Relaxed structures from a DFT study of a Si vacancy near the interface of SiO2 on 4H-SiC(11-20)

They can include metastable forms and reference structures, such as a clean host or a free molecule. Learned potentials proposed many of the starting structures, and made any amorphous part.

A periodic cell (C80H4O57Si105, charge -3, net moment 1 μB), relaxed in HSE06:
246
Lattice="10.6618 0 0 0 10.0772 0 0.455 0.5969 26.1351" pbc="T T T"
C 8.105 2.11 0.542
Si 2.814 0.149 0.648
C 2.823 2.075 0.593
C 6.414 9.512 0.617
Si 8.111 0.191 0.743
C 4.563 7.074 0.667
C 10.099 7.225 0.749
Si 6.386 7.599 0.671
Si 1.025 2.64 0.804
Si 6.32 2.726 0.787
C 0.925 4.532 0.799
C 6.325 4.577 0.834
Si 4.583 5.189 0.754
Si 9.899 5.37 0.826
C 1.095 9.515 0.759
Si 1.199 7.667 0.902
C 7.385 7.021 2.01
Si 5.478 0.128 2.21
Si 0.123 0.153 2.24
C 5.449 2.04 2.244
Si 3.71 2.665 2.196
Si 9.024 2.725 2.169
Si 8.996 7.747 2.24
C 3.679 9.617 2.204
C 9.022 9.648 2.234
C 0.129 2.039 2.278
C 3.68 4.539 2.254
C 9.033 4.595 2.29
Si 1.918 5.163 2.309
Si 7.253 5.272 2.318
Si 3.76 7.721 2.26
C 1.998 7.031 2.383
C 8.154 2.077 3.729
C 6.341 9.737 3.721
Si 2.808 0.151 3.756
Si 8.068 0.153 3.758
C 2.798 2.047 3.751
Si 6.355 2.649 3.785
Si 1.02 2.671 3.805
C 1.021 4.553 3.834
C 6.36 4.551 3.824
Si 4.602 5.178 3.797
Si 9.902 5.206 3.815
C 4.439 7.017 3.8
C 9.918 7.101 3.79
Si 1.029 7.704 3.832
C 1.031 9.596 3.776
Si 5.495 0.13 5.23
Si 0.117 0.146 5.304
C 0.133 2.039 5.336
C 5.452 2.053 5.342
Si 3.697 2.671 5.3
Si 9.018 2.683 5.279
C 3.684 4.552 5.335
C 9.027 4.552 5.338
Si 1.922 5.2 5.342
Si 7.246 5.236 5.342
Si 3.712 7.72 5.324
Si 8.963 7.7 5.305
C 3.69 9.604 5.305
C 9.01 9.607 5.303
C 1.919 7.093 5.372
C 7.327 7.01 5.477
Si 2.801 0.156 6.824
C 2.79 2.049 6.847
C 8.122 2.053 6.84
Si 6.339 2.678 6.845
Si 4.588 5.194 6.846
Si 9.901 5.216 6.843
Si 6.384 7.698 6.804
C 6.35 9.601 6.836
Si 8.116 10.23 6.817
Si 1.017 2.677 6.855
C 6.344 4.548 6.883
C 1.02 4.565 6.882
C 4.587 7.086 6.866
C 9.939 7.104 6.87
Si 1.027 7.718 6.874
C 1.023 9.608 6.86
C 5.453 2.046 8.406
C 10.78 2.057 8.411
Si 3.682 2.675 8.364
Si 9.004 2.685 8.363
C 3.687 4.563 8.401
C 9.016 4.573 8.393
Si 1.916 5.2 8.393
Si 7.239 5.218 8.373
C 1.93 7.094 8.418
C 7.24 7.104 8.428
Si 3.704 7.712 8.37
Si 9.013 7.716 8.366
C 3.685 9.602 8.383
C 9.011 9.61 8.383
Si 5.465 10.229 8.352
Si 10.783 10.239 8.374
C 2.78 2.05 9.908
C 8.114 2.058 9.924
Si 1.007 2.683 9.934
Si 6.338 2.681 9.921
C 1.024 4.57 9.947
C 6.358 4.569 9.94
Si 4.586 5.197 9.913
Si 9.91 5.205 9.903
C 4.593 7.09 9.917
C 9.922 7.098 9.927
Si 1.029 7.721 9.92
Si 6.367 7.722 9.919
C 1.01 9.615 9.934
C 6.342 9.612 9.926
Si 2.789 10.234 9.9
Si 8.118 10.239 9.897
Si 3.662 2.674 11.421
Si 8.995 2.687 11.444
Si 3.702 7.707 11.419
Si 9.048 7.729 11.444
Si 5.439 10.248 11.438
C 5.437 2.062 11.484
C 10.765 2.075 11.512
C 3.691 4.557 11.464
C 9.03 4.574 11.454
Si 1.926 5.205 11.463
Si 7.253 5.204 11.45
C 1.928 7.099 11.466
C 7.281 7.099 11.464
C 3.674 9.598 11.456
C 9.003 9.617 11.451
Si 10.777 10.252 11.456
C 2.726 2.03 12.911
C 4.649 7.032 12.903
Si 6.382 7.737 12.947
C 8.076 2.044 12.991
Si 1.008 2.719 13.047
Si 6.321 2.683 13.022
C 1.076 4.618 13.048
C 6.374 4.567 13.02
Si 4.594 5.155 12.99
Si 9.945 5.228 12.951
C 9.954 7.11 13.002
Si 1.071 7.741 12.998
C 0.995 9.617 13.005
C 6.3 9.627 12.985
Si 2.762 10.227 12.974
Si 8.08 10.223 12.968
Si 3.562 2.594 14.42
Si 8.969 2.731 14.425
Si 3.858 7.683 14.388
C 9.03 4.612 14.47
Si 7.277 5.302 14.484
C 2.075 7.208 14.53
C 7.258 7.163 14.505
Si 9.018 7.701 14.51
C 3.71 9.524 14.478
C 8.982 9.556 14.457
Si 10.691 10.216 14.492
C 5.349 2.042 14.556
C 10.713 2.038 14.584
C 3.719 4.497 14.583
Si 1.987 5.326 14.58
Si 5.44 10.223 14.557
H 8.489 9.933 15.36
H 2.881 2.091 15.63
O 4.756 7.28 15.737
O 0.958 5.066 15.817
O 9.695 6.926 15.844
O 3.05 9.486 15.788
O 6.192 9.478 15.824
O 5.475 2.692 15.855
O 6.425 5.012 15.854
Si 10.013 5.32 15.89
Si 1.779 8.414 15.942
O 0.555 9.469 15.852
O 8.452 2.349 15.958
O 0.329 2.437 15.975
Si 4.985 4.277 15.971
Si 6.293 7.834 15.96
Si 9.684 2.822 16.924
O 9.604 4.439 17.202
O 1.661 7.633 17.343
O 4.359 4.591 17.415
O 6.939 7.52 17.422
O 9.684 2.101 18.332
Si 1.723 7.822 18.941
Si 7.16 8.135 18.916
Si 4.548 4.292 18.981
O 8.599 8.888 18.995
O 3.293 8.091 19.214
O 5.854 9.066 19.15
O 3.959 2.851 19.314
O 6.112 4.312 19.349
O 0.612 8.934 19.336
O 3.747 10.474 19.614
O 1.407 6.499 19.824
Si 9.329 2.15 19.905
O 3.755 5.373 19.851
Si 4.407 9.052 19.866
Si 9.832 9.232 20.018
O 7.78 2.489 20.144
O 7.188 7.071 20.114
Si 3.313 1.761 20.284
O 1.719 1.979 20.296
O 9.692 0.694 20.439
O 10.196 3.235 20.715
Si 6.869 3.712 20.654
Si 2.483 5.731 20.778
Si 1.004 2.998 21.333
O 7.729 4.889 21.314
O 1.779 4.413 21.356
O 9.764 8.455 21.411
O 4.583 8.673 21.415
Si 7.181 6.379 21.583
O 5.794 3.259 21.735
O 3.754 1.775 21.823
O 3.033 6.635 21.998
O 5.662 6.4 22.141
Si 4.413 7.399 22.408
Si 5.027 2.225 22.706
O 8.142 7.042 22.672
O 1.013 2.348 22.806
Si 9.01 8.391 22.849
O 5.96 0.97 22.997
O 8.012 9.619 23.112
O 8.125 2.055 23.94
O 4.396 7.918 23.91
Si 7.243 0.693 23.969
O 4.53 2.938 24.037
O 10.147 8.302 23.983
O 10.051 3.797 24.075
Si 0.862 3.165 24.209
O 2.239 4.03 24.347
O 7.61 4.573 24.459
Si 8.656 3.329 24.811
Si 3.644 3.676 25.168
O 7.33 7.388 25.338
Si 3.986 8.353 25.42
O 6.502 10.496 25.387
Si 10.311 8.977 25.457
O 3.889 9.993 25.494
O 9.14 10.104 25.527
O 4.315 5.103 25.552
Si 7.745 5.815 25.552
O 0.961 9.974 25.554
O 0.77 2.465 25.654
H 6.031 2.874 25.739
O 9.362 5.669 25.711
O 2.492 7.756 25.7
H 1.912 5.53 26.071

A periodic cell (C80H4O57Si105, charge -4), relaxed in HSE06:
246
Lattice="10.6618 0 0 0 10.0772 0 0.455 0.5969 26.1351" pbc="T T T"
C 8.104 2.111 0.544
C 2.822 2.07 0.596
C 6.412 9.508 0.623
Si 2.816 0.139 0.661
Si 8.106 0.191 0.747
C 4.553 7.068 0.678
C 10.086 7.23 0.732
Si 6.373 7.594 0.684
Si 1.026 2.643 0.811
Si 6.316 2.726 0.796
C 0.92 4.531 0.798
C 6.322 4.575 0.84
Si 4.577 5.188 0.764
Si 9.895 5.373 0.827
C 1.091 9.516 0.755
Si 1.186 7.667 0.893
C 7.397 7.015 1.998
Si 5.474 0.118 2.22
Si 0.127 0.152 2.241
C 5.447 2.035 2.247
Si 3.711 2.671 2.202
Si 9.027 2.73 2.174
Si 8.995 7.747 2.239
C 3.677 9.602 2.211
C 9.026 9.65 2.23
C 0.131 2.04 2.281
C 3.676 4.535 2.254
C 9.034 4.599 2.292
Si 1.92 5.171 2.31
Si 7.245 5.273 2.333
Si 3.756 7.678 2.323
C 1.965 7.033 2.361
C 8.163 2.082 3.73
C 6.361 9.755 3.722
Si 2.814 0.144 3.758
Si 8.075 0.161 3.757
C 2.8 2.045 3.754
Si 1.026 2.674 3.808
Si 6.356 2.653 3.788
C 6.351 4.544 3.828
C 1.023 4.554 3.836
Si 4.592 5.241 3.8
Si 9.906 5.208 3.816
C 4.465 7.016 3.805
C 9.917 7.103 3.789
Si 1.032 7.697 3.83
C 1.032 9.594 3.777
Si 5.496 0.121 5.223
Si 0.123 0.145 5.303
C 0.137 2.039 5.339
C 5.453 2.047 5.344
Si 3.701 2.676 5.298
Si 9.025 2.686 5.276
C 3.686 4.546 5.342
C 9.031 4.552 5.34
Si 1.932 5.21 5.338
Si 7.246 5.236 5.333
Si 3.731 7.685 5.265
Si 8.972 7.699 5.309
C 3.693 9.594 5.302
C 9.017 9.608 5.305
C 1.907 7.096 5.382
C 7.358 7.001 5.503
C 2.792 2.043 6.849
C 8.124 2.052 6.84
Si 6.34 2.678 6.839
Si 4.589 5.195 6.837
Si 9.904 5.22 6.84
Si 6.38 7.693 6.792
C 6.353 9.598 6.837
Si 2.808 10.224 6.813
Si 8.117 10.229 6.811
Si 1.023 2.678 6.851
C 6.345 4.545 6.884
C 1.022 4.564 6.883
C 4.586 7.082 6.862
C 9.946 7.107 6.882
Si 1.03 7.717 6.871
C 1.026 9.608 6.863
Si 5.467 10.225 8.345
C 5.454 2.043 8.407
C 10.781 2.057 8.413
Si 3.684 2.674 8.358
Si 9.005 2.686 8.357
C 3.688 4.56 8.404
C 9.016 4.573 8.395
Si 1.919 5.2 8.387
Si 7.24 5.22 8.364
C 1.935 7.093 8.422
C 7.238 7.104 8.434
Si 3.708 7.708 8.357
Si 9.01 7.715 8.362
C 3.688 9.598 8.384
C 9.012 9.61 8.384
Si 10.785 10.238 8.369
C 2.781 2.048 9.909
C 8.114 2.058 9.925
Si 1.009 2.683 9.929
Si 6.339 2.681 9.916
C 1.024 4.569 9.949
C 6.359 4.568 9.941
Si 4.586 5.197 9.908
Si 9.911 5.205 9.898
C 4.593 7.089 9.919
C 9.923 7.097 9.93
Si 1.031 7.72 9.914
Si 6.366 7.721 9.916
C 1.012 9.614 9.935
C 6.343 9.611 9.928
Si 2.791 10.231 9.892
Si 8.118 10.238 9.892
Si 3.662 2.673 11.416
Si 8.995 2.686 11.439
Si 7.253 5.203 11.446
Si 3.703 7.706 11.414
Si 9.048 7.729 11.44
Si 5.44 10.246 11.433
C 5.437 2.061 11.485
C 10.765 2.074 11.514
C 3.692 4.555 11.465
C 9.031 4.574 11.455
Si 1.926 5.204 11.459
C 1.928 7.098 11.468
C 7.282 7.098 11.468
C 3.675 9.596 11.457
C 9.004 9.617 11.452
Si 10.778 10.251 11.452
C 2.726 2.029 12.912
Si 9.945 5.228 12.948
C 4.649 7.031 12.905
Si 6.382 7.736 12.945
C 8.075 2.043 12.992
Si 1.008 2.718 13.043
Si 6.321 2.683 13.019
C 1.076 4.617 13.049
C 6.374 4.566 13.022
Si 4.594 5.155 12.986
C 9.954 7.109 13.004
Si 1.072 7.74 12.995
C 0.996 9.616 13.006
C 6.301 9.627 12.986
Si 2.763 10.226 12.97
Si 8.08 10.222 12.965
Si 3.562 2.594 14.417
Si 8.969 2.73 14.423
Si 3.858 7.682 14.386
C 9.03 4.612 14.47
Si 7.276 5.302 14.483
C 2.075 7.207 14.531
C 7.257 7.163 14.507
Si 9.018 7.7 14.508
C 3.71 9.524 14.477
C 8.982 9.556 14.458
Si 10.692 10.215 14.489
C 5.349 2.042 14.556
C 10.713 2.038 14.584
C 3.719 4.496 14.584
Si 1.987 5.325 14.577
Si 5.44 10.222 14.554
H 8.49 9.933 15.36
H 2.885 2.093 15.631
O 4.754 7.281 15.739
O 0.958 5.067 15.817
O 9.694 6.926 15.846
O 3.049 9.487 15.788
O 6.19 9.479 15.825
O 5.478 2.692 15.856
O 6.425 5.012 15.855
Si 10.013 5.321 15.886
Si 1.779 8.414 15.938
O 0.554 9.469 15.853
O 0.33 2.437 15.977
O 8.452 2.35 15.959
Si 4.985 4.276 15.968
Si 6.292 7.835 15.958
Si 9.684 2.824 16.922
O 9.606 4.441 17.202
O 1.66 7.634 17.342
O 4.36 4.587 17.415
O 6.934 7.522 17.424
O 9.683 2.105 18.332
Si 1.722 7.823 18.939
Si 7.156 8.136 18.917
Si 4.548 4.289 18.981
O 8.595 8.893 18.994
O 3.291 8.091 19.213
O 5.85 9.068 19.153
O 3.96 2.848 19.314
O 6.111 4.31 19.349
O 0.608 8.933 19.332
O 3.74 10.473 19.613
O 3.751 5.371 19.847
O 1.407 6.5 19.823
Si 9.33 2.153 19.906
Si 4.402 9.052 19.87
Si 9.828 9.232 20.018
O 7.782 2.493 20.143
O 7.185 7.071 20.112
Si 3.314 1.76 20.29
O 1.721 1.983 20.3
O 9.693 0.696 20.434
O 10.199 3.237 20.714
Si 6.866 3.712 20.659
Si 2.484 5.733 20.779
Si 1.004 2.999 21.341
O 7.726 4.893 21.312
O 1.777 4.416 21.353
O 9.76 8.455 21.406
O 4.578 8.675 21.418
Si 7.177 6.382 21.586
O 5.789 3.257 21.733
O 3.76 1.768 21.824
O 3.033 6.639 21.994
O 5.656 6.404 22.135
Si 4.41 7.404 22.421
Si 5.03 2.223 22.717
O 8.141 7.049 22.666
O 1.013 2.348 22.809
Si 9.007 8.398 22.852
O 5.968 0.972 22.998
O 8.011 9.628 23.099
O 8.123 2.064 23.938
O 4.393 7.922 23.915
Si 7.251 0.697 23.981
O 4.526 2.94 24.036
O 10.149 8.316 23.974
O 10.049 3.796 24.066
Si 0.86 3.168 24.218
O 2.241 4.026 24.342
O 7.607 4.58 24.458
Si 8.654 3.338 24.821
Si 3.643 3.674 25.18
O 7.323 7.387 25.336
Si 3.984 8.349 25.441
O 6.5 10.496 25.389
O 4.317 5.1 25.548
Si 10.301 8.986 25.458
O 3.89 9.99 25.497
O 9.125 10.113 25.514
Si 7.739 5.817 25.565
O 0.947 9.99 25.551
O 0.764 2.471 25.659
H 6.035 2.876 25.741
O 9.358 5.658 25.711
O 2.481 7.762 25.685
H 1.911 5.532 26.073

A periodic cell (C160H8O114Si211, charge +2), relaxed in HSE06:
493
Lattice="10.6618 10.0772 0 -10.6618 10.0772 0 0.455 0.5969 26.1351" pbc="T T T"
C 8.096 12.205 0.536
C 4.528 7.099 0.634
C -4.265 9.537 0.625
C 6.395 9.545 0.593
Si -7.875 10.239 0.634
Si 2.768 10.258 0.605
C -7.838 12.168 0.6
C -2.573 12.212 0.55
C 2.807 12.172 0.589
Si 4.56 5.206 0.721
C -6.137 7.085 0.67
Si -4.34 7.633 0.676
Si 6.29 7.665 0.653
Si -2.562 10.3 0.734
Si 8.106 10.315 0.714
Si 4.556 15.275 0.731
Si 1.02 2.646 0.773
C 0.934 4.545 0.795
C -4.341 4.603 0.834
Si -0.748 5.358 0.806
C -0.613 7.228 0.763
C -9.602 9.526 0.767
C 1.059 9.53 0.755
Si 1.002 12.734 0.77
Si -4.336 12.834 0.799
Si 6.323 12.813 0.771
C 0.913 14.629 0.801
Si -0.756 15.454 0.816
C -0.676 17.323 0.788
Si 1.169 7.686 0.9
C -4.331 14.717 0.865
Si 1.137 17.764 0.921
Si -1.655 2.724 2.146
Si 5.409 10.234 2.106
Si -1.666 12.833 2.148
Si 0.118 0.186 2.232
C -3.399 7.113 2.23
Si -1.623 7.78 2.245
Si 3.713 7.758 2.197
C -7 9.628 2.206
C 3.65 9.638 2.179
C -1.66 9.67 2.244
C 9.001 9.678 2.23
Si -5.223 10.24 2.174
Si 0.106 10.267 2.227
Si -6.968 12.762 2.196
Si 3.68 12.75 2.186
C 0.111 2.064 2.268
C -1.645 4.615 2.285
C 3.697 4.585 2.256
Si -3.421 5.228 2.318
Si 1.913 5.17 2.299
Si -6.959 7.721 2.26
C -5.203 12.142 2.284
C 5.456 12.104 2.266
C 0.098 12.158 2.268
C 3.674 14.632 2.251
C -1.676 14.755 2.295
Si 1.901 15.246 2.301
Si -1.677 17.895 2.28
C 2.01 7.045 2.388
C 7.091 7.235 2.403
Si -3.461 15.367 2.365
C 1.955 17.117 2.395
C 6.135 7.917 3.362
C 4.831 7.232 3.712
C 6.309 9.398 3.668
C -4.313 9.626 3.732
Si 8.096 10.219 3.743
Si 2.781 10.26 3.741
C -7.874 12.149 3.744
C 2.781 12.143 3.738
C 8.103 12.122 3.726
C -2.534 12.184 3.735
Si 1.004 2.685 3.798
C -4.32 4.565 3.818
C 1.018 4.568 3.823
Si -0.754 5.214 3.812
Si 4.62 5.251 3.768
C -6.058 7.101 3.778
C -0.739 7.117 3.787
Si -4.288 7.736 3.77
Si 1.039 7.734 3.826
C -9.651 9.612 3.77
C 1.018 9.622 3.761
Si -7.868 10.253 3.755
Si -2.543 10.28 3.769
Si -4.31 12.767 3.809
Si 0.999 12.767 3.798
Si 6.342 12.756 3.785
C 1.003 14.649 3.83
Si -0.76 15.298 3.821
Si 4.573 15.277 3.787
C -0.81 17.196 3.817
Si 1.021 17.805 3.846
C -4.296 14.7 3.87
Si 0.127 0.161 5.311
C 0.114 2.05 5.324
Si -1.658 2.679 5.292
C -1.647 4.568 5.327
C 3.708 4.616 5.297
Si -3.421 5.204 5.336
Si 1.922 5.214 5.333
C -3.406 7.103 5.308
C 1.975 7.11 5.322
Si -6.963 7.726 5.311
Si -1.635 7.735 5.317
Si 3.753 7.765 5.279
C -6.979 9.618 5.292
C -1.651 9.63 5.301
C 3.676 9.625 5.283
C 8.97 9.592 5.302
Si -5.202 10.247 5.29
Si 0.128 10.249 5.311
Si 5.449 10.187 5.258
C -5.2 12.15 5.327
C 0.125 12.143 5.331
C 5.469 12.089 5.297
Si 3.684 12.748 5.289
Si -6.976 12.779 5.285
Si -1.647 12.761 5.307
C 3.689 14.641 5.318
Si 1.915 15.276 5.348
C -1.631 14.675 5.358
Si -3.394 15.234 5.402
C 1.914 17.175 5.356
Si -1.608 17.802 5.38
C -6.075 7.097 6.838
C -0.727 7.104 6.838
C 4.64 7.095 6.797
Si -4.299 7.725 6.842
C -9.647 9.616 6.848
C -4.311 9.617 6.829
C 1.024 9.616 6.842
C 6.371 9.575 6.794
Si -2.534 10.245 6.845
Si 2.794 10.248 6.837
Si -7.862 10.252 6.835
C -2.534 12.144 6.844
C 2.798 12.136 6.829
C 8.126 12.132 6.837
C -7.865 12.153 6.823
Si 6.35 12.747 6.846
Si 1.016 2.687 6.861
C -4.309 4.561 6.858
C 1.032 4.577 6.859
Si -0.747 5.205 6.855
Si 4.583 5.203 6.854
Si 1.053 7.729 6.856
Si 6.397 7.707 6.899
Si 8.13 10.249 6.852
Si -4.309 12.748 6.869
Si 1.022 12.76 6.87
C 1.033 14.648 6.881
C -4.301 14.662 6.897
Si -0.73 15.276 6.897
Si 4.582 15.277 6.855
C -0.742 17.171 6.885
Si 1.046 17.808 6.883
C 0.131 2.066 8.4
Si -1.644 2.689 8.386
C -1.634 4.575 8.382
C 3.699 4.577 8.382
Si -3.411 5.201 8.391
Si 1.921 5.204 8.399
C -3.402 7.098 8.369
C 1.944 7.1 8.379
C 7.282 7.086 8.396
Si -6.958 7.724 8.377
Si -1.625 7.724 8.38
Si 3.715 7.725 8.369
C -6.977 9.616 8.37
C -1.643 9.614 8.374
C 3.694 9.605 8.36
C 9.019 9.615 8.38
Si -5.199 10.242 8.378
Si 0.133 10.243 8.39
Si 5.463 10.231 8.373
C -5.201 12.141 8.396
C 0.133 12.137 8.405
C 5.466 12.123 8.378
Si -6.979 12.762 8.375
Si -1.64 12.756 8.398
Si 3.687 12.756 8.373
C -1.629 14.646 8.407
C 3.699 14.645 8.388
Si -3.396 15.27 8.434
Si 1.928 15.279 8.415
C 1.927 17.177 8.404
Si -1.614 17.809 8.423
Si 0.135 20.329 8.396
C -4.295 4.569 9.924
C 1.037 4.576 9.933
Si -0.738 5.206 9.917
Si 4.592 5.199 9.928
C -6.062 7.095 9.893
C -0.725 7.101 9.906
C 4.606 7.093 9.885
Si -4.286 7.723 9.91
Si 1.046 7.727 9.924
Si 6.373 7.727 9.93
C -9.644 9.621 9.928
C -4.311 9.614 9.91
C 1.022 9.617 9.92
C 6.355 9.611 9.904
Si -7.866 10.243 9.917
Si -2.534 10.241 9.917
Si 2.798 10.238 9.913
Si 8.13 10.248 9.922
C -7.87 12.136 9.896
C -2.538 12.136 9.924
C 2.795 12.129 9.895
C 8.126 12.139 9.918
Si -4.313 12.756 9.947
Si 6.351 12.759 9.932
C -4.295 14.646 9.944
C 1.04 14.649 9.945
Si -0.731 15.28 9.94
Si 4.593 15.278 9.926
C -0.723 17.176 9.933
Si 1.046 17.807 9.942
Si 1.019 2.689 9.951
Si 1.021 12.761 9.954
C -1.62 4.577 11.444
C -3.372 7.101 11.431
C 1.94 7.101 11.447
C 7.292 7.1 11.44
Si -6.947 7.711 11.428
Si 3.712 7.71 11.423
C -6.978 9.601 11.447
C -1.647 9.618 11.444
C 3.686 9.599 11.442
C 9.013 9.62 11.448
Si 5.447 10.251 11.45
Si -6.989 12.754 11.433
Si 3.675 12.755 11.431
C 0.117 2.08 11.505
Si -1.653 2.691 11.46
C 3.703 4.56 11.454
Si -3.397 5.204 11.459
Si 1.937 5.208 11.473
Si -1.601 7.731 11.451
Si -5.214 10.247 11.452
Si 0.127 10.254 11.469
C -5.213 12.14 11.478
C 5.451 12.14 11.469
C 0.118 12.153 11.506
Si -1.652 12.763 11.466
C 3.705 14.636 11.455
C -1.62 14.652 11.458
Si -3.396 15.279 11.477
Si 1.94 15.284 11.482
C 1.941 17.179 11.46
Si -1.6 17.811 11.47
Si 0.127 20.336 11.475
C -6.002 7.034 12.891
C 4.659 7.033 12.887
Si -4.269 7.737 12.948
C -7.923 12.111 12.905
C 2.741 12.109 12.902
C -4.276 4.568 13.008
C 1.088 4.621 13.04
Si -0.704 5.23 12.962
Si 4.604 5.156 13.003
C -0.698 7.112 12.989
Si 1.082 7.742 13.004
Si 6.39 7.739 12.954
C -4.351 9.627 12.978
C 1.006 9.618 12.996
C 6.311 9.628 12.975
Si -7.891 10.231 12.985
Si -2.572 10.224 12.98
Si 2.771 10.23 12.982
Si 8.089 10.227 12.983
C -2.572 12.121 12.989
C 8.09 12.123 12.985
Si -4.326 12.76 13.037
Si 6.337 12.763 13.03
C -4.277 14.644 13.018
C 1.089 14.697 13.046
Si 4.606 15.234 13.001
Si -0.703 15.306 12.974
C -0.698 17.189 13.002
Si 1.084 17.821 13.013
C 1.005 19.697 13.002
Si 1.022 2.724 13.062
Si 1.024 12.799 13.06
Si -1.679 2.733 14.434
Si -6.794 7.683 14.39
Si 3.865 7.682 14.388
Si -7.088 12.671 14.429
Si 3.576 12.671 14.427
Si -1.678 12.807 14.438
C -1.619 4.612 14.464
Si -3.369 5.302 14.488
C -3.392 7.161 14.493
C 2.084 7.207 14.521
C 7.268 7.16 14.495
Si -1.633 7.7 14.516
C -6.941 9.524 14.478
C 3.72 9.524 14.474
C -1.667 9.555 14.454
C 8.992 9.557 14.459
Si 0.04 10.218 14.499
Si 10.701 10.219 14.505
C -1.62 14.687 14.474
Si -3.37 15.377 14.497
C 2.086 17.285 14.527
Si -1.634 17.778 14.526
C 0.064 2.039 14.589
C 3.73 4.497 14.58
Si 2 5.328 14.59
Si -5.212 10.221 14.571
Si 5.449 10.223 14.569
C -5.301 12.118 14.559
C 0.067 12.116 14.585
C 5.363 12.119 14.554
C 3.732 14.574 14.579
Si 2.002 15.405 14.595
H -2.16 9.931 15.358
H 8.499 9.936 15.362
H -7.786 12.16 15.624
H 2.879 12.157 15.621
O -5.895 7.268 15.721
O 4.766 7.267 15.719
O -4.225 5.007 15.845
O 0.967 5.058 15.812
O -0.951 6.923 15.833
O -7.598 9.481 15.783
O -4.454 9.467 15.818
O 0.568 9.467 15.845
O 3.064 9.479 15.779
O 6.206 9.467 15.816
O 5.478 12.768 15.849
O 0.968 15.138 15.817
O -0.957 16.999 15.844
O 0.567 19.54 15.849
Si -0.638 5.315 15.901
O -5.185 12.768 15.853
O -4.228 15.085 15.853
Si -0.637 15.392 15.909
O 0.332 2.436 15.976
Si -4.362 7.824 15.968
Si 6.298 7.823 15.967
Si 1.789 8.412 15.951
O -2.197 12.416 15.957
O 8.455 12.422 15.952
O 0.342 12.514 15.969
Si -5.669 14.355 15.985
Si 4.995 14.356 15.98
Si 1.792 18.488 15.956
Si -0.979 2.813 16.933
Si -0.965 12.886 16.932
O -1.056 4.431 17.202
O -1.05 14.503 17.208
O 1.659 7.63 17.344
O 1.666 17.7 17.345
O 4.361 4.597 17.419
O -3.733 7.501 17.429
O 6.939 7.496 17.422
O 4.362 14.678 17.414
O -0.992 2.085 18.337
O -0.96 12.154 18.333
Si 1.7 7.814 18.945
Si -3.522 8.128 18.922
Si 7.151 8.125 18.914
Si 1.711 17.878 18.947
O -2.083 8.877 18.989
O 8.588 8.879 18.983
Si -6.126 14.365 18.986
Si 4.538 14.367 18.98
O 5.835 9.042 19.136
O -7.382 8.056 19.239
O 3.271 8.063 19.237
O -4.832 9.053 19.155
O 0.593 8.93 19.343
O -6.651 12.894 19.296
O 3.957 12.918 19.295
O 0.603 18.993 19.345
O -4.57 14.442 19.386
O 6.099 14.397 19.364
O -6.96 10.446 19.645
O 3.728 10.459 19.609
O 1.364 6.492 19.826
Si 4.391 9.038 19.849
O 1.38 16.553 19.825
Si -1.356 2.126 19.906
O 3.697 5.326 19.866
Si -6.276 9.033 19.872
Si -1.35 12.212 19.896
O 3.737 15.429 19.868
Si -0.855 9.227 20.004
Si -0.844 19.295 20
O -3.493 7.085 20.148
O 7.189 7.092 20.148
O -2.896 12.578 20.113
Si 3.29 11.831 20.248
O 7.758 12.547 20.157
O 1.714 2.024 20.261
Si -7.361 11.841 20.258
O 1.697 12.05 20.271
O 9.674 10.75 20.454
O -1.009 10.758 20.456
Si -3.79 13.798 20.648
Si 6.864 13.786 20.65
O -0.504 3.213 20.735
O -0.495 13.294 20.731
Si 2.433 5.725 20.777
Si 2.456 15.791 20.774
Si 0.98 3.006 21.309
O -2.944 4.882 21.339
Si 0.986 13.065 21.305
O -2.934 14.963 21.349
O 1.717 4.434 21.412
O -0.946 8.441 21.406
O -6.088 8.659 21.432
O 4.583 8.671 21.411
O 1.757 14.477 21.382
O -0.94 18.502 21.4
Si -3.507 6.367 21.593
Si -3.5 16.447 21.59
O -6.945 11.891 21.817
O 3.716 11.868 21.805
O -4.828 13.313 21.764
O 5.804 13.334 21.761
O 3.003 6.631 22
O 3.003 16.689 22.012
O -5.017 6.38 22.186
O 5.643 6.382 22.164
Si -6.279 7.373 22.389
Si 4.389 7.384 22.363
O -2.567 7.024 22.733
Si -5.658 12.299 22.676
Si 4.99 12.304 22.668
O -2.578 17.109 22.747
O 1.004 2.332 22.795
Si -1.688 8.37 22.827
O 1.001 12.411 22.798
Si -1.68 18.445 22.82
O -4.776 11.01 23.02
O 5.899 11.028 23.003
O 7.997 9.601 23.147
O -2.679 9.592 23.172
O -6.312 7.882 23.924
O 4.377 7.902 23.897
Si -3.486 10.75 23.95
Si 7.195 10.762 23.919
O -0.551 8.284 23.988
O -2.604 12.114 23.976
O 8.082 12.117 23.959
O 4.514 12.991 24.043
O -0.553 18.359 23.992
O -0.618 3.794 24.084
O -6.118 12.999 24.05
O -0.642 13.861 24.075
Si 0.859 3.15 24.173
Si 0.841 13.231 24.171
O 2.223 4.035 24.37
O 2.201 14.124 24.371
O -3.075 4.568 24.466
O -3.086 14.654 24.494
Si -2.015 3.321 24.762
Si -2.031 13.391 24.775
Si 3.64 3.673 25.13
Si 3.622 13.761 25.122
Si -6.742 8.347 25.391
Si 3.927 8.37 25.352
Si -0.376 8.983 25.42
O -4.198 10.491 25.415
O 6.475 10.473 25.379
Si -0.386 19.065 25.423
Si -2.904 5.803 25.527
O -3.234 7.419 25.491
O -6.819 9.984 25.502
O 3.849 10.004 25.482
O 9.133 10.128 25.543
O 0.767 2.461 25.644
O 4.317 5.101 25.551
O 7.499 7.436 25.561
O 0.95 9.958 25.553
O -1.525 10.116 25.561
O 0.748 12.545 25.645
O 4.306 15.178 25.552
Si -2.881 15.877 25.555
O 0.944 20.029 25.565
O -1.297 5.661 25.713
O 2.455 7.756 25.714
H 6.002 12.962 25.749
O -1.278 15.724 25.711
O 2.43 17.826 25.744
H -4.667 13.017 25.771
H 1.904 5.538 26.053
H 1.884 15.626 26.061
